Relaxed structures from a DFT study of the bcc W(110) / 28.2 O atoms per nm² / bcc W(110) junction

They can include metastable forms and reference structures, such as a clean host or a free molecule. Learned potentials proposed many of the starting structures, and made any amorphous part.

The stack (16 O and 84 W atoms), relaxed in r2SCAN under constraints:
100
Lattice="7.7624 0 0 2.5875 7.3185 0 0 0 37" pbc="T T F"
W 3.881 0 6.5
W 1.294 0.915 6.5
W 6.469 1.83 6.5
W 3.881 2.744 6.5
W 1.294 3.659 6.5
W 6.469 4.574 6.5
W 3.881 5.489 6.5
W 9.056 6.404 6.5
W 0 0 8.741
W 5.175 0.915 8.741
W 2.587 1.83 8.741
W 7.762 2.744 8.741
W 5.175 3.659 8.741
W 2.587 4.574 8.741
W 7.762 5.489 8.741
W 5.175 6.404 8.741
W 3.885 0 10.987
W 1.293 0.917 10.986
W 6.467 1.828 10.983
W 3.883 2.744 10.986
W 1.293 3.659 10.985
W 6.469 4.572 10.989
W 3.885 5.495 10.98
W 9.057 6.403 10.984
W 5.151 0.907 13.226
W 2.581 1.838 13.227
W 7.756 2.731 13.218
W 5.179 3.665 13.215
W 2.598 4.567 13.192
W 7.772 5.475 13.237
W 5.199 6.434 13.218
W 10.331 7.304 13.219
W 6.383 1.799 15.415
W 3.974 5.561 15.383
W 9.08 6.329 15.449
W 3.878 0.027 15.477
W 1.205 0.913 15.491
W 3.89 2.806 15.506
W 1.305 3.625 15.466
W 6.491 4.57 15.468
W 2.886 4.782 17.521
O 4.305 5.849 17.458
O 0.846 1.014 17.569
O 6.091 1.512 17.601
W 2.635 1.552 17.58
W 7.329 2.962 17.553
O 3.871 3.051 17.642
O 6.518 4.565 17.571
O 9.245 6.139 17.601
O 3.855 0.089 17.701
O 1.416 3.41 17.667
W 8.141 7.28 18.545
O 2.281 1.987 19.843
O 7.396 2.958 19.796
O 7.252 0.2 19.903
O 2.329 4.826 19.863
O 7.469 5.808 19.867
O 4.818 1.144 19.99
O 4.822 3.908 20.036
O 4.807 6.638 20.023
W 8.308 1.701 21.14
W 8.329 4.431 21.137
W 5.781 2.647 21.241
W 3.137 3.503 21.185
W 5.748 5.347 21.215
W 3.13 6.274 21.192
W 3.087 0.755 21.254
W 8.294 7.172 21.341
W 1.909 2.51 23.429
W 7.105 3.419 23.44
W 4.497 4.339 23.435
W 1.918 5.244 23.43
W 7.108 0.686 23.462
W 4.498 1.601 23.461
W 7.086 6.152 23.479
W 4.496 7.078 23.452
W 3.225 0.655 25.701
W 0.642 1.566 25.697
W 5.815 2.481 25.699
W 3.223 3.396 25.693
W 8.403 4.308 25.698
W 5.811 5.224 25.702
W 3.223 6.135 25.7
W 8.402 7.051 25.705
W 7.11 0.646 27.94
W 4.522 1.56 27.94
W 1.935 2.475 27.94
W 7.11 3.39 27.94
W 4.522 4.305 27.94
W 1.935 5.22 27.94
W 7.11 6.134 27.94
W 4.522 7.049 27.94
W 3.228 0.646 30.18
W 0.641 1.56 30.18
W 5.816 2.475 30.18
W 3.228 3.39 30.18
W 8.403 4.305 30.18
W 5.816 5.22 30.18
W 3.228 6.134 30.18
W 8.403 7.049 30.18

The stack (16 O and 80 W atoms), relaxed in r2SCAN under constraints:
96
Lattice="7.7624 0 0 2.5875 7.3185 0 0 0 37" pbc="T T F"
W 3.881 0 6.5
W 1.294 0.915 6.5
W 6.469 1.83 6.5
W 3.881 2.744 6.5
W 1.294 3.659 6.5
W 6.469 4.574 6.5
W 3.881 5.489 6.5
W 9.056 6.404 6.5
W 0 0 8.741
W 5.175 0.915 8.741
W 2.587 1.83 8.741
W 7.762 2.744 8.741
W 5.175 3.659 8.741
W 2.587 4.574 8.741
W 7.762 5.489 8.741
W 5.175 6.404 8.741
W 3.879 0.009 10.982
W 1.293 0.922 10.98
W 6.463 1.835 10.982
W 3.876 2.755 10.981
W 9.053 3.665 10.981
W 6.464 4.58 10.981
W 3.879 5.495 10.981
W 9.055 6.408 10.978
W 7.752 0.037 13.217
W 5.149 0.955 13.224
W 2.563 1.865 13.247
W 7.744 2.779 13.239
W 5.154 3.697 13.248
W 2.567 4.608 13.248
W 7.736 5.514 13.218
W 5.152 6.436 13.241
W 8.965 6.547 15.37
W 3.785 0.111 15.468
W 1.208 1.043 15.484
W 6.402 1.961 15.466
W 3.81 2.848 15.491
W 8.976 3.782 15.506
W 6.383 4.7 15.48
W 3.8 5.612 15.508
O 2.869 1.418 16.671
O 8.055 2.35 16.684
O 5.475 3.258 16.669
O 2.879 4.164 16.665
O 5.461 5.993 16.687
O 5.512 0.443 16.819
O 8.177 5.173 16.807
O 2.762 6.84 16.799
W 8.937 6.552 18.264
O 2.188 5.289 19.13
O 7.272 6.166 19.148
O 7.233 0.795 19.185
O 4.402 1.523 19.379
O 4.459 4.265 19.355
O 1.816 2.604 19.467
O 4.651 6.913 19.469
O 6.877 3.739 19.74
W 5.81 5.518 20.264
W 5.475 0.25 20.51
W 2.814 3.999 20.548
W 2.736 1.167 20.603
W 7.956 2.274 20.642
W 5.231 2.92 20.617
W 2.887 6.767 20.601
W 9.286 5.741 22.746
W 6.703 6.606 22.72
W 1.521 0.247 22.824
W 6.687 1.174 22.793
W 4.069 2.051 22.815
W 1.497 3.016 22.778
W 6.669 3.908 22.829
W 4.115 4.826 22.761
W 5.399 0.235 25.026
W 2.818 1.149 25.048
W 7.991 2.059 25.04
W 5.41 2.99 25.029
W 2.824 3.899 25.027
W 7.994 4.813 25.02
W 5.401 5.73 25.034
W 2.806 6.633 25.021
W 1.524 0.232 27.272
W 6.699 1.147 27.272
W 4.112 2.061 27.272
W 1.524 2.976 27.272
W 6.699 3.891 27.272
W 4.112 4.806 27.272
W 9.286 5.721 27.272
W 6.699 6.635 27.272
W 5.405 0.232 29.512
W 2.818 1.147 29.512
W 7.993 2.061 29.512
W 5.405 2.976 29.512
W 2.818 3.891 29.512
W 7.993 4.806 29.512
W 5.405 5.721 29.512
W 2.818 6.635 29.512

One of the parted halves (8 O and 40 W atoms), relaxed in r2SCAN with the first 16 atoms held:
48
Lattice="7.7624 0 0 2.5875 7.3185 0 0 0 37" pbc="T T F"
W 3.881 0 6.5
W 1.294 0.915 6.5
W 6.469 1.83 6.5
W 3.881 2.744 6.5
W 1.294 3.659 6.5
W 6.469 4.574 6.5
W 3.881 5.489 6.5
W 9.056 6.404 6.5
W 0 0 8.741
W 5.175 0.915 8.741
W 2.587 1.83 8.741
W 7.762 2.744 8.741
W 5.175 3.659 8.741
W 2.587 4.574 8.741
W 7.762 5.489 8.741
W 5.175 6.404 8.741
W 3.877 0.007 10.981
W 1.29 0.922 10.981
W 6.465 1.836 10.981
W 3.877 2.751 10.981
W 9.052 3.666 10.981
W 6.465 4.581 10.981
W 3.877 5.496 10.981
W 9.052 6.41 10.981
W 7.74 0.031 13.237
W 5.152 0.946 13.237
W 2.565 1.861 13.237
W 7.74 2.775 13.237
W 5.152 3.69 13.236
W 2.565 4.605 13.237
W 7.74 5.52 13.237
W 5.152 6.435 13.237
W 3.814 0.099 15.478
W 1.227 1.014 15.477
W 6.401 1.929 15.478
W 3.813 2.844 15.478
W 8.988 3.758 15.478
W 6.401 4.673 15.478
W 3.813 5.588 15.478
W 8.989 6.502 15.478
O 5.471 0.5 16.663
O 2.884 1.415 16.663
O 8.058 2.33 16.663
O 5.471 3.244 16.663
O 2.883 4.16 16.663
O 8.058 5.074 16.662
O 5.471 5.989 16.663
O 2.883 6.904 16.663

One of the parted halves (8 O and 40 W atoms), relaxed in r2SCAN with the first 16 atoms held:
48
Lattice="7.7624 0 0 2.5875 7.3185 0 0 0 37" pbc="T T F"
W 3.881 0 6.5
W 1.294 0.915 6.5
W 6.469 1.83 6.5
W 3.881 2.744 6.5
W 1.294 3.659 6.5
W 6.469 4.574 6.5
W 3.881 5.489 6.5
W 9.056 6.404 6.5
W 0 0 8.741
W 5.175 0.915 8.741
W 2.587 1.83 8.741
W 7.762 2.744 8.741
W 5.175 3.659 8.741
W 2.587 4.574 8.741
W 7.762 5.489 8.741
W 5.175 6.404 8.741
W 1.297 0.907 10.981
W 6.472 1.822 10.981
W 3.885 2.737 10.981
W 1.297 3.651 10.981
W 6.472 4.566 10.981
W 3.885 5.481 10.981
W 9.06 6.396 10.981
W 6.472 7.311 10.981
W 5.197 0.882 13.236
W 2.61 1.798 13.236
W 7.784 2.712 13.236
W 5.197 3.627 13.236
W 2.61 4.542 13.236
W 7.785 5.457 13.236
W 5.197 6.371 13.236
W 2.61 7.286 13.236
W 1.361 0.814 15.477
W 6.535 1.729 15.477
W 3.948 2.643 15.477
W 1.36 3.558 15.477
W 6.535 4.473 15.477
W 3.947 5.388 15.478
W 9.123 6.303 15.477
W 6.535 7.217 15.477
O 7.466 0.413 16.662
O 4.877 1.327 16.662
O 2.291 2.243 16.662
O 7.465 3.157 16.662
O 4.879 4.072 16.663
O 2.291 4.987 16.662
O 7.467 5.901 16.662
O 4.878 6.816 16.663

One of the parted halves (8 O and 40 W atoms), relaxed in r2SCAN with the first 16 atoms held:
48
Lattice="7.7624 0 0 2.5875 7.3185 0 0 0 37" pbc="T T F"
W 1.324 0.873 27.247
W 6.499 1.788 27.247
W 3.912 2.703 27.247
W 1.324 3.618 27.247
W 6.499 4.532 27.247
W 3.912 5.447 27.247
W 9.087 6.362 27.247
W 6.499 7.277 27.247
W 5.205 0.873 29.488
W 2.618 1.788 29.488
W 7.793 2.703 29.488
W 5.205 3.618 29.488
W 2.618 4.532 29.488
W 7.793 5.447 29.488
W 5.205 6.362 29.488
W 2.618 7.277 29.488
O 3.617 0.368 19.327
O 1.029 1.282 19.326
O 6.205 2.198 19.327
O 3.617 3.112 19.327
O 8.792 4.027 19.326
O 6.205 4.942 19.327
O 3.616 5.855 19.327
O 8.793 6.772 19.327
W 5.275 0.769 20.512
W 2.687 1.684 20.512
W 7.862 2.598 20.512
W 5.274 3.514 20.512
W 2.687 4.428 20.512
W 7.862 5.344 20.511
W 5.274 6.258 20.512
W 2.687 7.172 20.511
W 1.348 0.838 22.752
W 6.523 1.753 22.753
W 3.935 2.668 22.752
W 1.348 3.583 22.752
W 6.523 4.497 22.752
W 3.935 5.412 22.752
W 9.111 6.327 22.752
W 6.523 7.242 22.752
W 5.21 0.864 25.007
W 2.622 1.779 25.007
W 7.798 2.694 25.007
W 5.21 3.609 25.007
W 2.623 4.523 25.007
W 7.797 5.438 25.007
W 5.21 6.353 25.007
W 2.623 7.268 25.007
